Relaxed structures: amorphous SiO2/HfO2 with an oxide layer of 75% Th and 25% Li

Each slab has the added oxide between SiO2 below and HfO2 above. Learned potentials melted, quenched and relaxed it. DFT then relaxed only its middle, for up to 12 steps.

A slab (Hf24Li2O109Si24Th6), relaxed in r2SCAN:
165
Lattice="10.5 0 0 0 10.5 0 0 0 29" pbc="T T F"
O 4.816 9.271 5.219
O 5.303 1.534 5.345
O 2.946 6.941 5.442
O 7.318 10.379 5.43
O 1.127 8.597 5.533
O 5.71 4.229 5.646
Si 5.718 0.02 5.793
O 1.994 0.681 5.862
O 5.503 6.865 5.927
Si 4.252 7.87 5.935
O 0.053 6.23 6.009
O 7.854 5.862 6.145
Si 1.434 7.113 6.128
O 9.991 10.393 6.136
Si 5.011 2.874 6.227
O 3.381 3.003 6.193
O 0.699 2.908 6.303
Si 8.499 0.38 6.442
O 8.59 2.023 6.42
Si 6.28 5.552 6.434
Si 1.025 9.971 6.362
Si 2.096 2.129 6.619
Si 9.253 5.872 6.977
Si 9.8 2.844 7.15
O 5.594 0.103 7.416
O 3.852 8.416 7.402
O 9.397 4.352 7.516
O 1.685 7.072 7.748
O 5.571 2.79 7.772
O 1.512 9.627 7.892
O 8.112 10.235 7.885
O 6.005 5.307 8.034
O 2.183 1.842 8.223
O 9.069 6.907 8.241
Si 2.499 8.381 8.283
O 10.091 1.973 8.486
Si 6.66 10.375 8.598
Si 5.738 3.947 8.911
Si 0.975 1.737 9.329
O 6.083 8.986 9.307
O 7.048 3.555 9.836
Si 9.476 7.082 9.779
O 2.851 8.226 9.864
O 10.454 8.339 9.894
O 0.634 0.337 9.986
O 6.41 0.701 10.021
O 4.565 4.329 9.972
O 10.198 5.771 10.402
O 1.339 2.734 10.541
O 8.088 7.313 10.565
Si 5.662 9.842 10.645
Si 0.174 9.602 10.878
O 5.574 6.57 10.993
O 4.118 10.1 11.013
Si 2.976 8.947 11.331
Si 7.3 3.574 11.428
Si 4.822 5.169 11.366
Si 6.851 7.406 11.546
O 9.335 9.776 11.731
O 6.384 8.996 11.845
O 1.499 9.37 11.788
O 8.493 4.545 11.937
Si 9.961 5.307 11.941
Si 1.199 2.788 12.173
O 5.971 4.244 12.154
O 7.45 2.267 12.35
O 3.646 5.288 12.405
O 0.534 4.252 12.466
O 0.177 1.663 12.72
O 3.513 8.21 12.685
O 9.94 6.561 12.944
O 2.588 2.774 12.977
O 7.175 6.969 13.058
Th 8.804 0.7 13.321
Li 5.825 8.274 13.683
Hf 3.389 4.197 14.119
Si 3.439 8.817 14.234
O 4.736 9.806 14.318
Th 7.009 3.855 14.552
Th 8.777 7.352 14.613
O 2.045 9.46 14.666
O 9.691 9.515 14.751
O 5.29 5.202 14.925
O 9.007 2.367 15.031
O 7.148 0.515 15.143
O 1.855 4.79 15.094
O 8.603 5.2 15.248
O 3.88 7.634 15.25
O 4.206 2.799 15.371
O 6.741 8.068 15.43
Hf 0.709 10.222 15.896
O 1.421 1.615 16.043
Hf 5.735 9.808 16.1
Th 0.321 3.758 16.253
Hf 5.157 6.628 16.397
Hf 8.073 1.512 16.726
O 6.927 3.282 16.663
Hf 3.304 1.891 16.886
O 3.9 10.469 16.901
O 9.464 0.161 17.289
O 1.017 9.191 17.489
O 6.57 0.467 17.644
O 3.782 5.908 17.572
O 5.535 8.35 17.628
O 9.366 2.842 17.65
O 2.266 3.536 17.829
O 9.835 5.342 17.771
O 6.534 5.797 17.878
Hf 7.99 4.298 18.24
Li 5.067 4.219 18.303
O 4.556 2.32 18.664
O 2.324 1.162 18.77
Th 2.875 9.453 18.889
O 9.034 7.859 18.973
Hf 9.753 9.711 19.021
O 1.412 7.278 19.241
O 7.266 2.779 19.293
Hf 3.001 6.061 19.399
Hf 6.171 1.161 19.484
Hf 10.201 6.243 19.484
Th 6.535 7.566 19.493
Hf 2.76 2.883 19.651
O 4.327 7.495 19.8
O 7.917 10.158 19.905
O 4.205 4.509 19.989
O 1.274 4.74 20.002
O 8.236 5.36 19.954
O 0.924 9.918 20.041
O 4.743 10.232 19.999
O 2.826 1.009 21.621
O 6.322 1.006 21.622
O 9.827 1.005 21.627
O 2.828 6.259 21.628
O 6.324 6.255 21.631
O 9.823 6.255 21.631
O 2.821 3.732 21.823
O 6.322 3.731 21.822
O 9.827 3.728 21.822
O 2.822 8.984 21.826
O 6.325 8.978 21.821
O 9.823 8.979 21.818
Hf 1.074 4.844 22.115
Hf 4.573 4.846 22.116
Hf 8.076 4.845 22.113
Hf 1.072 10.095 22.108
Hf 4.575 10.093 22.109
Hf 8.073 10.094 22.108
Hf 2.823 2.256 23.208
Hf 6.322 2.258 23.206
Hf 9.824 2.259 23.209
Hf 2.823 7.509 23.212
Hf 6.325 7.507 23.213
Hf 9.824 7.511 23.21
O 1.081 0.963 23.581
O 4.575 0.963 23.58
O 8.067 0.966 23.578
O 1.072 3.403 23.641
O 4.569 3.403 23.637
O 8.075 3.405 23.633
O 1.08 6.216 23.585
O 4.574 6.213 23.59
O 8.076 6.215 23.586
O 1.069 8.656 23.635
O 4.575 8.653 23.634
O 8.075 8.657 23.634

A slab (Hf24Li2O109Si24Th6), relaxed in r2SCAN:
165
Lattice="10.5 0 0 0 10.5 0 0 0 29" pbc="T T F"
O 3.835 1.949 5.16
O 5.42 7.312 5.158
O 4.566 9.791 5.242
O 7.179 9.641 5.32
O 4.214 4.76 5.407
O 2.009 0.063 5.593
O 0.617 8.298 5.65
O 2.869 7.014 5.697
Si 5.799 8.831 5.724
O 9.753 10.49 5.651
Si 3.579 0.453 5.803
O 0.619 5.64 5.786
Si 4.319 6.324 5.902
O 7.817 1.751 6.009
Si 3.627 3.347 6.005
Si 8.202 0.136 6.132
Si 0.658 9.84 6.148
O 2.006 3.444 6.183
Si 1.352 7.005 6.246
O 9.778 3.491 6.293
Si 0.667 4.243 6.616
Si 8.435 2.931 6.994
O 5.976 8.555 7.317
O 3.978 0.544 7.381
O 4.425 3.103 7.401
O 7.401 4.099 7.516
O 4.625 6.351 7.504
O 8.092 10.269 7.726
O 0.725 9.852 7.757
O 1.272 7.04 7.879
Si 4.677 1.736 8.239
O 0.771 4.534 8.214
Si 5.634 7.336 8.331
O 8.822 2.155 8.36
O 9.292 6.032 8.439
O 6.238 1.427 8.563
Si 7.919 5.177 8.693
Si 7.788 0.97 8.775
Si 0.383 5.994 8.778
O 6.863 6.361 8.78
Si 0.933 9.687 9.339
O 3.949 2.109 9.646
O 4.801 7.896 9.595
O 2.435 9.259 9.685
O 0.551 0.71 9.976
O 8.118 4.275 10.021
O 10.299 8.701 9.973
O 8.261 0.553 10.268
O 0.782 5.99 10.318
Li 2.098 1.951 10.426
Si 3.637 8.544 10.601
Si 9.742 0.915 10.988
Si 4.457 2.68 11.159
O 9.686 2.486 11.355
O 5.179 4.174 11.356
O 4.41 9.703 11.375
Si 8.711 3.818 11.466
Si 9.67 8.655 11.507
O 5.572 1.654 11.614
O 8.115 8.352 11.614
O 2.994 7.534 11.66
O 3.005 2.783 11.856
Si 0.387 5.937 11.885
O 9.537 5.073 12.04
Th 6.452 10.179 12.038
O 9.972 10.201 12.04
O 0.054 7.516 12.315
O 7.507 3.548 12.469
Si 6.086 4.317 12.733
O 1.458 5.399 12.935
Li 7.258 7.337 13.065
O 7.809 0.919 13.166
O 6.423 5.744 13.407
O 5.274 3.582 13.941
Th 2.352 7.434 13.851
O 6.452 8.877 13.909
Th 2.933 3.407 14.15
O 3.489 1.264 14.202
O 1.962 9.552 14.26
O 9.732 3.166 14.687
O 3.64 5.784 14.666
Si 3.064 10.46 15.027
Th 8.385 1.546 15.069
O 0.51 7.082 15.325
O 4.284 9.333 15.255
Si 5.897 9.04 15.428
O 9.586 10.23 15.571
Th 5.531 5.283 15.709
O 1.487 3.948 15.859
Th 9.988 4.971 15.964
O 6.091 7.571 16.149
O 6.67 10.333 16.141
O 4.003 3.588 16.325
O 7.56 3.759 16.271
O 2.526 0.471 16.449
Hf 9.944 8.537 16.44
O 8.687 6.815 16.574
Hf 2.526 3.932 17.609
O 0.922 8.783 17.727
O 1.004 5.549 17.906
O 3.619 5.776 17.853
O 8.546 9.067 17.944
O 6.106 1.931 18.024
O 6.334 5.372 18.025
O 1.442 2.156 18.144
Hf 7.374 7.345 18.149
Hf 7.198 0.096 18.191
Hf 7.454 3.504 18.247
O 3.314 8.882 18.22
Hf 2.056 0.022 18.288
O 6.025 8.954 18.269
O 9.401 3.999 18.417
O 8.64 1.583 18.547
Hf 2.224 7.209 18.497
O 3.789 3.629 19.315
O 8.653 6.499 19.356
O 3.685 0.438 19.5
Hf 10.451 2.102 19.5
Hf 4.884 5.506 19.574
Hf 4.917 1.998 19.678
Hf 10.279 5.525 19.657
Hf 4.701 8.931 19.699
O 0.847 0.378 19.941
O 3.651 7.133 19.977
O 6.142 7.181 20.005
O 6.255 0.255 20.064
O 6.313 3.714 20.051
O 1.021 7.064 20.062
O 0.843 3.78 20.163
O 5.013 1.991 21.739
O 10.268 1.975 21.741
O 5.016 5.481 21.739
O 10.271 5.478 21.742
O 5.015 8.978 21.732
O 10.264 8.984 21.735
O 2.292 1.985 21.939
O 7.541 1.984 21.934
O 2.295 5.482 21.935
O 7.546 5.479 21.929
O 2.292 8.983 21.927
O 7.538 8.98 21.938
Hf 1.176 0.232 22.221
Hf 6.429 0.233 22.221
Hf 1.179 3.733 22.227
Hf 6.425 3.733 22.224
Hf 1.179 7.233 22.219
Hf 6.428 7.228 22.22
Hf 3.763 1.984 23.325
Hf 9.013 1.98 23.323
Hf 3.764 5.483 23.325
Hf 9.012 5.479 23.322
Hf 3.762 8.982 23.315
Hf 9.015 8.979 23.32
O 2.615 0.231 23.746
O 5.055 0.234 23.688
O 7.866 0.233 23.748
O 10.306 0.228 23.695
O 5.056 3.736 23.699
O 10.306 3.728 23.696
O 2.615 7.236 23.746
O 5.056 7.233 23.692
O 7.866 7.226 23.748
O 10.306 7.235 23.689
O 2.615 3.736 23.756
O 7.865 3.733 23.75

A slab (Hf24Li2O109Si24Th6), relaxed in r2SCAN:
165
Lattice="10.5 0 0 0 10.5 0 0 0 29" pbc="T T F"
O 3.696 0.195 5.088
O 1.957 2.213 5.126
O 0.95 10.071 5.175
O 6.264 9.827 5.288
Si 2.177 0.62 5.548
O 7.103 7.134 5.461
O 8.821 9.131 5.471
O 6.562 4.452 5.556
O 1.336 4.87 5.642
O 9.173 5.46 5.552
O 0.394 7.495 5.803
Si 5.102 0.3 5.944
O 3.919 3.954 5.901
Si 7.304 8.705 5.916
Si 2.313 3.588 5.992
Si 7.601 5.665 5.998
Si 10.387 9.056 5.959
O 5.554 1.892 6.064
Si 0.138 5.901 6.153
Si 5.445 3.518 6.358
O 2.238 0.575 7.156
O 4.855 10.169 7.429
O 2.057 3.175 7.539
O 6.982 8.707 7.53
O 10.259 9.547 7.502
O 7.612 5.646 7.621
O 0.058 5.784 7.767
O 5.776 3.847 7.948
Si 1.889 1.726 8.224
O 4.657 7.613 8.334
Si 5.565 8.991 8.294
O 2.948 5.651 8.522
O 0.335 1.472 8.62
Si 6.919 4.729 8.752
Si 10.296 10.442 8.83
Si 1.299 5.527 8.885
O 8.758 0.558 9.279
Si 4.25 6.351 9.26
O 7.919 3.577 9.389
O 2.872 1.555 9.477
O 0.918 4.186 9.652
O 5.741 5.597 9.653
O 5.831 9.501 9.788
Si 8.183 1.975 10.01
O 1.132 6.725 10.007
O 0.41 9.572 10.018
O 6.676 1.501 10.377
O 3.706 6.77 10.763
Si 5.893 0.187 10.905
Si 3.058 1.449 11.098
O 9.155 2.296 11.252
Si 2.12 6.916 11.314
O 4.435 0.619 11.361
Li 8.671 9.254 11.473
Th 10.321 4.42 11.56
O 8.531 5.81 11.569
Si 0.912 9.747 11.591
O 1.889 0.5 11.691
Li 5.339 5.53 11.705
O 2.98 2.843 11.83
O 1.754 8.377 11.903
O 6.768 10.023 12.103
O 1.838 5.687 12.305
O 10.086 10.066 12.436
O 8.089 8.061 12.84
O 5.164 4.246 13.021
Si 8.385 6.466 13.033
O 0.369 3.18 13.171
Si 6.949 9.089 13.477
Th 9.338 1.546 13.644
O 7.649 3.074 13.592
Th 2.825 3.924 13.832
O 7.127 5.734 13.809
Si 6.49 4.137 13.944
O 9.737 6.241 13.872
O 5.804 8.15 14.02
O 7.601 10.154 14.513
O 0.372 1.535 15.2
O 3.815 5.967 15.447
O 6.046 4.189 15.498
O 1.347 4.885 15.468
O 3.48 3.05 15.605
O 5.559 1.382 15.693
Hf 10.014 6.172 15.922
Th 6.03 6.737 15.874
O 8.89 4.641 16.161
Si 2.456 5.788 16.308
O 8.362 7.472 16.262
Hf 6.786 0.117 16.421
O 1.501 7.107 16.367
Si 10.382 0.794 16.542
O 8.729 1.04 16.486
O 5.675 8.9 16.589
O 0.415 9.801 16.58
Hf 4.998 2.89 16.878
O 2.748 4.981 17.728
O 0.295 1.645 17.928
O 6.516 1.673 17.943
Th 8.4 3.326 17.873
O 6.377 4.331 17.985
O 10.127 6.875 18.064
O 3.526 9.937 18.144
O 3.448 2.259 18.217
O 6.598 7.039 18.221
O 3.586 7.314 18.182
Th 1.567 8.625 18.154
O 10.45 4.268 18.284
Hf 8.47 8.094 18.345
O 7.115 9.71 18.497
Hf 1.706 3.344 18.55
Hf 5.081 8.64 18.618
O 9.763 9.55 18.958
Hf 3.423 0.777 19.695
O 8.401 4.72 19.733
Hf 6.509 5.609 19.731
Hf 3.286 5.964 19.745
Hf 10.453 0.674 19.819
Hf 6.642 0.814 19.807
Hf 10.287 5.733 19.774
O 1.668 10.131 19.9
O 8.567 1.714 20.026
O 4.776 4.736 19.96
O 1.655 4.692 20.051
O 1.469 7.225 20.118
O 5.08 10.013 20.093
O 1.557 2.094 20.183
O 5.068 7.279 20.25
O 8.573 7.262 20.164
O 5.104 1.992 20.279
O 3.293 0.851 21.869
O 6.798 0.851 21.869
O 10.296 0.851 21.87
O 3.301 6.102 21.869
O 6.802 6.101 21.866
O 10.298 6.1 21.868
O 3.302 3.379 22.069
O 6.804 3.38 22.066
O 10.301 3.379 22.068
O 3.301 8.63 22.064
O 6.799 8.629 22.061
O 10.301 8.629 22.064
Hf 5.05 7.517 22.349
Hf 8.55 7.517 22.349
Hf 1.55 2.267 22.355
Hf 5.053 2.269 22.354
Hf 8.551 2.267 22.355
Hf 1.551 7.518 22.351
Hf 3.302 4.853 23.456
Hf 6.804 4.856 23.454
Hf 10.301 4.853 23.456
Hf 3.299 10.104 23.454
Hf 6.799 10.102 23.453
Hf 10.299 10.103 23.454
O 1.548 0.899 23.828
O 5.047 0.9 23.826
O 8.549 0.9 23.83
O 1.552 6.148 23.824
O 5.053 6.149 23.823
O 8.55 6.152 23.827
O 1.55 3.707 23.883
O 5.054 3.709 23.88
O 8.552 3.71 23.88
O 1.55 8.958 23.876
O 5.05 8.957 23.877
O 8.548 8.959 23.873

A slab (Hf24Li2O109Si24Th6), relaxed in r2SCAN:
165
Lattice="10.5 0 0 0 10.5 0 0 0 29" pbc="T T F"
O 8.274 3.358 5.036
O 6.327 1.685 5.117
O 5.627 4.313 5.352
O 10.084 5.055 5.445
O 4.597 10.316 5.478
O 1.891 0.118 5.576
Si 6.782 3.162 5.608
O 0.167 2.249 5.751
Si 9.652 3.538 5.892
O 1.067 7.062 5.898
O 9.02 7.674 5.918
O 9.786 10.264 5.877
Si 5.993 0.391 6.045
O 7.184 9.766 5.98
O 3.271 8.268 6.117
O 3.303 5.57 6.193
Si 3.222 9.884 6.198
Si 0.534 0.724 6.28
Si 10.114 6.482 6.256
Si 8.67 9.215 6.408
Si 4.653 4.762 6.617
Si 2.508 6.942 6.61
O 6.888 3.154 7.236
O 4.352 3.371 7.454
O 9.363 3.619 7.475
O 5.704 0.952 7.569
O 5.41 5.811 7.583
O 3.261 10.345 7.75
O 9.987 6.098 7.848
O 0.81 0.624 7.909
Si 5.638 2.513 8.042
O 8.748 9.251 8.03
O 2.224 7.022 8.202
Si 9.175 4.836 8.514
O 6.569 7.898 8.527
Si 2.168 0.381 8.799
O 7.698 5.417 8.778
Si 6.348 6.304 8.783
O 2.843 1.905 9.075
Si 7.847 8.631 9.178
O 5.906 2.481 9.638
Si 2.145 6.733 9.767
O 2.397 5.152 10.012
O 8.66 7.561 10.026
O 9.721 5.037 10.094
O 7.246 9.798 10.101
O 5.796 6.002 10.315
O 0.712 7.24 10.313
O 2.029 0.178 10.435
O 3.259 7.693 10.433
Si 2.683 1.733 10.671
Si 9.79 6.6 10.686
Si 5.725 2.128 11.197
O 1.799 2.903 11.327
O 4.14 1.702 11.441
Si 2.273 4.487 11.511
O 4.992 9.252 11.546
Si 6.516 9.75 11.524
O 6.501 0.849 11.921
Si 3.799 8.193 11.857
O 6.14 3.355 12.128
O 3.767 4.373 12.159
Hf 5.599 5.361 12.22
O 9.438 6.947 12.255
O 1.484 5.524 12.416
O 7.418 8.909 12.567
O 4.369 6.953 12.735
O 2.585 8.753 12.762
Si 8.136 7.529 13.133
O 7.119 6.284 13.174
Li 0.166 7.885 13.601
O 3.026 0.556 14.017
Li 7.054 0.717 13.951
Th 4.133 2.497 14.022
O 2.022 3.421 14.08
Si 2.349 9.615 14.173
O 0.725 9.62 14.322
O 4.999 4.777 14.438
Th 2.732 6.024 14.373
O 8.823 7.915 14.527
O 0.739 6.563 14.806
O 5.792 1.583 15.019
O 2.969 8.661 15.333
O 8.088 0.519 15.424
Si 1.515 2.932 15.537
O 0.627 1.602 15.908
Th 9.428 5.886 15.912
O 0.491 4.095 16.067
Th 9.861 10.064 16.052
O 3.056 2.889 16.226
O 7.151 3.782 16.219
Hf 5.73 5.321 16.323
O 3.971 6.397 16.32
Hf 6.936 1.868 16.65
O 7.064 6.752 16.781
O 10.124 7.645 16.949
Th 3.555 8.337 17.618
O 8.696 1.37 17.8
O 5.326 1.726 17.91
O 5.109 4.457 18.034
O 9.233 4.821 17.964
O 1.492 9.578 18.049
O 5.554 9.561 17.985
Th 0.019 2.815 18.143
O 1.987 1.646 18.28
O 1.937 4.207 18.326
O 8.791 9.213 18.332
Hf 3.611 2.892 18.388
Hf 6.928 8.147 18.49
O 2.066 7.064 18.785
Hf 0.239 8.116 18.791
O 5.077 7.121 18.88
Hf 5.368 0.38 19.7
O 7.37 6.618 19.696
Hf 1.883 0.309 19.774
Hf 8.7 0.276 19.767
Hf 1.706 5.391 19.837
Hf 5.515 5.385 19.805
O 10.459 1.319 19.852
Hf 8.8 5.266 19.862
O 7.076 1.33 19.981
O 3.729 1.599 19.998
O 10.389 6.567 19.977
O 3.537 9.506 20.024
O 3.647 4.438 20.215
O 6.992 9.298 20.229
O 0.074 4.067 20.254
O 7.092 4.164 20.269
O 0.141 9.392 20.325
O 1.837 0.058 21.916
O 5.338 0.061 21.918
O 8.828 0.062 21.917
O 1.837 5.309 21.921
O 5.338 5.313 21.922
O 8.829 5.314 21.923
O 1.84 2.783 22.112
O 5.342 2.785 22.117
O 8.839 2.786 22.115
O 1.839 8.032 22.114
O 5.339 8.034 22.118
O 8.838 8.035 22.116
Hf 0.09 3.898 22.404
Hf 3.59 3.898 22.403
Hf 7.089 3.903 22.406
Hf 0.09 9.146 22.399
Hf 3.591 9.147 22.401
Hf 7.089 9.152 22.403
Hf 1.84 1.31 23.499
Hf 5.34 1.312 23.503
Hf 8.838 1.313 23.502
Hf 1.84 6.561 23.504
Hf 5.34 6.562 23.507
Hf 8.838 6.563 23.507
O 0.087 0.017 23.869
O 3.589 0.016 23.872
O 7.088 0.018 23.879
O 0.091 2.458 23.928
O 3.589 2.457 23.929
O 7.091 2.46 23.93
O 0.088 5.267 23.875
O 3.59 5.267 23.877
O 7.087 5.269 23.885
O 0.09 7.709 23.929
O 3.589 7.709 23.931
O 7.091 7.711 23.932

A slab (Hf24Li2O109Si24Th6), relaxed in r2SCAN:
165
Lattice="10.5 0 0 0 10.5 0 0 0 30" pbc="T T F"
O 10.432 10.447 5.446
O 2.629 0.649 5.547
O 0.204 5.222 5.544
O 7.85 9.579 5.569
O 0.784 2.546 5.725
O 2.8 4.302 5.664
O 8.093 5.905 5.735
O 5.471 4.987 5.776
O 6.049 7.687 5.929
O 9.876 7.841 5.898
O 5.212 10.276 5.943
Si 1.084 0.961 6.028
Si 1.238 4.073 6.125
Si 9.383 9.387 6.139
Si 6.55 6.152 6.242
Si 9.622 6.257 6.245
O 4.524 2.376 6.26
Si 6.425 9.243 6.327
Si 4.026 0.804 6.416
Si 4.257 4.004 6.359
O 1.032 0.646 7.616
O 1.184 4.244 7.737
O 9.28 9.691 7.744
O 6.723 6.075 7.837
O 3.598 0.367 7.949
O 4.113 4.438 7.917
O 9.85 6.064 7.863
O 6.734 9.429 7.929
Si 2.177 0.593 8.738
Si 8.024 10.09 8.693
O 7.815 1.216 8.783
Si 0.467 5.274 8.757
O 5.628 2.714 9.063
O 7.853 3.941 9.191
Si 7.134 5.424 9.244
O 1.554 6.506 9.186
O 1.95 9.479 9.279
Si 4.713 4.036 9.383
Si 7.163 2.49 9.566
O 10.232 8.078 9.663
Si 1.358 8.05 9.866
O 1.887 1.611 9.957
O 10.38 4.566 10.032
O 5.707 5.18 9.974
O 8.015 6.513 10.04
O 8.035 9.256 10.115
Si 8.84 7.84 10.352
O 3.687 3.782 10.602
O 9.984 0.525 10.691
Si 0.735 1.394 11.103
O 7.234 2.169 11.164
O 1.731 8.042 11.429
Si 0.264 4.377 11.577
O 0.183 2.78 11.781
O 1.744 4.854 11.94
O 9.138 7.825 11.967
Si 3.157 4.082 12.11
O 1.369 0.659 12.443
O 9.712 5.23 12.436
Th 8.901 10.248 12.567
O 4.126 9.949 12.703
Si 6.985 2.466 12.771
O 6.806 9.799 12.758
O 2.943 2.688 12.91
O 4.071 5.042 13.004
O 7.028 4.01 13.134
Si 9.58 6.697 13.119
O 5.677 1.617 13.293
Si 5.462 10.458 13.392
Th 2.348 8.808 13.463
O 8.214 1.705 13.565
Si 2.021 1.619 13.683
O 0.388 7.207 13.889
O 8.37 6.739 14.164
O 3.978 7.439 14.211
Li 9.631 2.702 14.389
Si 4.098 5.83 14.423
O 9.81 9.899 14.521
O 0.847 2.178 14.619
O 2.563 0.467 14.67
Hf 7.519 4.871 14.931
O 5.604 5.742 15.025
O 5.575 10.095 15.01
O 9.378 4.301 15.415
O 3.06 5.35 15.546
O 1.379 8.948 15.62
Hf 0.687 0.381 15.905
O 6.848 3.295 15.947
Th 5.888 7.894 16.006
Th 7.119 1.135 16.133
Th 9.996 7.857 16.074
O 9.454 1.617 16.232
O 7.593 6.285 16.5
O 7.801 9.137 16.483
Hf 10.001 3.393 17.095
Li 5.431 3.61 17.169
O 1.109 4.386 17.316
O 4.099 7.519 17.28
Hf 2.597 5.65 17.484
O 10.205 9.815 17.542
O 1.672 1.024 17.584
O 5.348 1.744 17.66
O 1.197 7.146 17.719
O 3.545 3.795 18.073
O 7.599 0.68 18.247
O 8.789 4.392 18.305
O 9.172 7.4 18.424
O 6.482 7.826 18.416
Hf 3.355 1.762 18.494
Hf 7.55 6.03 18.498
O 5.985 4.813 18.64
Hf 8.161 9.285 18.581
O 9.948 2.22 19.048
O 4.262 10.448 19.081
Hf 0.478 0.495 19.343
O 3.508 6.095 19.426
Th 4.291 8.271 19.43
Hf 0.403 7.649 19.533
Hf 6.088 1.114 19.64
Hf 4.518 4.405 19.827
O 1.947 1.882 19.996
O 1.77 9.207 19.957
O 9.63 9.49 19.957
O 4.52 2.423 20.105
O 6.764 9.682 20.098
Hf 8.963 3.6 20.194
O 1.028 5.935 20.234
O 7.444 2.357 20.412
O 8.076 5.649 20.43
O 5.517 7.691 21.462
O 0.151 3.808 21.56
O 5.525 4.558 21.614
O 0.402 0.586 21.708
O 5.706 0.685 21.841
O 2.971 4.189 21.843
O 0.384 7.715 21.788
O 2.894 7.651 21.784
O 2.911 0.533 21.929
Hf 2.071 2.397 22.071
O 8.166 3.89 22.133
Hf 1.864 5.851 22.089
Hf 6.898 9.346 22.077
Hf 1.782 9.347 22.153
Hf 7.107 5.716 22.26
O 8.142 7.742 22.304
O 8.217 0.257 22.729
Hf 7.018 2.195 23.219
Hf 4.381 7.624 23.198
Hf 9.745 4.075 23.317
Hf 9.978 0.738 23.45
Hf 4.5 4.325 23.352
Hf 9.803 7.417 23.355
Hf 4.433 0.438 23.451
O 3.657 2.402 23.521
O 0.742 2.401 23.596
O 5.729 6.154 23.634
O 5.676 9.161 23.646
O 0.551 5.827 23.659
O 3.238 5.942 23.687
O 8.611 5.767 23.777
O 0.149 9.312 23.803
O 3.126 9.284 23.76
O 6.189 3.68 24.138
O 8.829 2.347 24.159
O 5.959 1.128 24.458

A slab (Hf24Li2O109Si24Th6), relaxed in r2SCAN:
165
Lattice="10.5 0 0 0 10.5 0 0 0 29" pbc="T T F"
O 8.019 7.15 5.117
O 6.321 9.27 5.223
O 5.318 6.712 5.369
O 4.869 4.063 5.51
O 8.17 0.663 5.573
O 5.598 1.404 5.745
Si 6.573 7.713 5.695
O 0.346 6.641 5.764
O 3.066 2.214 5.923
Si 6.651 0.181 6.009
O 2.818 5.676 6.016
Si 4.449 5.534 6.11
O 0.367 1.914 6.161
Si 4.62 2.615 6.242
Si 9.285 6.987 6.156
O 8.524 3.012 6.342
Si 9.27 1.555 6.438
O 1.88 10.378 6.488
Si 1.857 1.486 6.72
Si 1.638 6.504 6.766
O 9.398 8.479 6.808
O 8.886 5.684 7.038
O 2.342 7.92 7.086
O 6.735 7.722 7.315
Si 8.494 4.187 7.454
O 6.513 10.289 7.607
O 4.791 5.529 7.705
Si 1.972 9.331 7.721
O 9.37 0.597 7.761
O 4.869 2.918 7.844
Si 9.541 9.507 8.064
O 7.057 4.287 8.155
O 1.124 5.967 8.233
O 2.27 1.735 8.307
Si 6.81 8.898 8.425
O 9.59 3.572 8.482
Si 5.484 4.293 8.499
O 0.569 9.319 8.557
O 3.149 9.835 8.713
O 8.322 9.045 9.049
Si 2.996 0.774 9.454
O 5.681 8.671 9.554
Si 1.476 5.795 9.825
O 4.512 1.129 9.883
Si 10.065 3.711 9.988
O 5.33 4.627 10.046
O 1.055 4.215 10.129
O 3.032 5.921 10.17
O 0.501 6.703 10.699
O 2.066 0.584 10.771
Si 4.405 5.591 10.98
Si 4.859 8.585 10.974
O 9.149 3.388 11.149
O 3.262 8.786 11.177
Si 5.363 1.014 11.281
O 6.799 1.65 11.297
O 5.098 7.007 11.38
O 0.722 9.046 11.817
O 5.451 9.905 11.789
Si 2.147 9.816 11.85
Si 0.077 7.559 12.071
O 4.171 4.616 12.213
O 4.343 1.796 12.314
O 9.012 7.474 12.37
Li 7.679 8.803 12.906
Th 8.353 2.123 12.981
Si 4.373 3.238 13.06
O 10.488 1.515 13.201
O 0.889 6.853 13.325
O 2.591 10.325 13.323
Li 8.62 5.904 13.441
O 7.869 0.085 13.778
O 5.797 3.257 13.838
O 3.174 3.322 14.13
O 6.128 8.224 14.088
O 8.917 3.904 14.208
Th 1.615 1.58 14.585
Si 0.55 7.263 14.875
O 10.389 8.745 14.916
Th 5.043 10.214 14.949
O 7.015 5.718 15.032
Si 6.12 7.083 15.227
O 9.944 6.216 15.542
O 4.631 6.401 15.508
Th 8.849 10.084 15.813
Th 5.068 4.112 15.884
O 1.792 7.215 15.894
O 3.575 1.317 15.979
Hf 8.609 4.631 15.996
O 6.735 0.588 16.122
O 10.427 1.268 16.053
O 3.951 8.965 16.128
O 7.082 3.303 16.436
O 6.734 7.823 16.537
Hf 3.446 7.312 17.135
O 9.501 3.586 17.509
O 9.092 8.756 17.645
O 1.825 2.928 17.787
O 4.969 2.923 17.803
Hf 6.788 1.723 17.911
O 5.248 5.501 17.864
O 2.037 5.617 17.925
O 8.43 5.835 17.913
O 1.628 0.431 18.02
O 8.675 0.831 18.003
Th 0.169 6.998 17.968
O 5.181 0.426 18.085
Hf 3.378 1.537 18.147
Hf 0.08 1.872 18.14
Hf 6.687 6.934 18.392
O 2.119 8.235 18.357
O 4.824 7.977 18.599
O 7.11 3.202 19.313
Hf 8.819 4.356 19.441
Hf 1.862 4.299 19.451
Hf 5.131 4.263 19.541
Hf 8.779 9.729 19.453
O 7.133 8.471 19.58
Hf 5.354 9.63 19.574
Hf 1.559 9.667 19.575
O 3.469 2.946 19.728
O 10.49 3.146 19.737
O 10.412 8.466 19.765
O 3.458 0.12 19.921
O 6.976 0.458 19.921
O 10.441 0.506 19.922
O 0 5.665 19.857
O 3.547 5.494 20.048
O 6.893 5.647 20.007
O 1.736 4.491 21.634
O 5.231 4.493 21.637
O 8.74 4.495 21.636
O 1.731 9.742 21.629
O 5.241 9.743 21.63
O 8.735 9.745 21.629
O 1.739 1.77 21.817
O 5.234 1.771 21.822
O 8.737 1.77 21.822
O 1.737 7.017 21.827
O 5.236 7.019 21.824
O 8.734 7.019 21.825
Hf 3.486 0.653 22.108
Hf 6.985 0.654 22.11
Hf 10.487 0.651 22.109
Hf 3.486 5.9 22.119
Hf 6.984 5.903 22.116
Hf 10.485 5.901 22.119
Hf 1.738 3.235 23.215
Hf 5.235 3.236 23.217
Hf 8.739 3.236 23.215
Hf 1.736 8.486 23.213
Hf 5.237 8.488 23.213
Hf 8.736 8.49 23.214
O 3.485 2.083 23.642
O 6.985 2.089 23.638
O 10.489 2.086 23.636
O 3.481 4.526 23.593
O 6.986 4.529 23.587
O 10.49 4.529 23.593
O 3.488 7.337 23.645
O 6.984 7.34 23.642
O 10.484 7.339 23.642
O 3.483 9.777 23.576
O 6.988 9.782 23.585
O 10.485 9.78 23.584
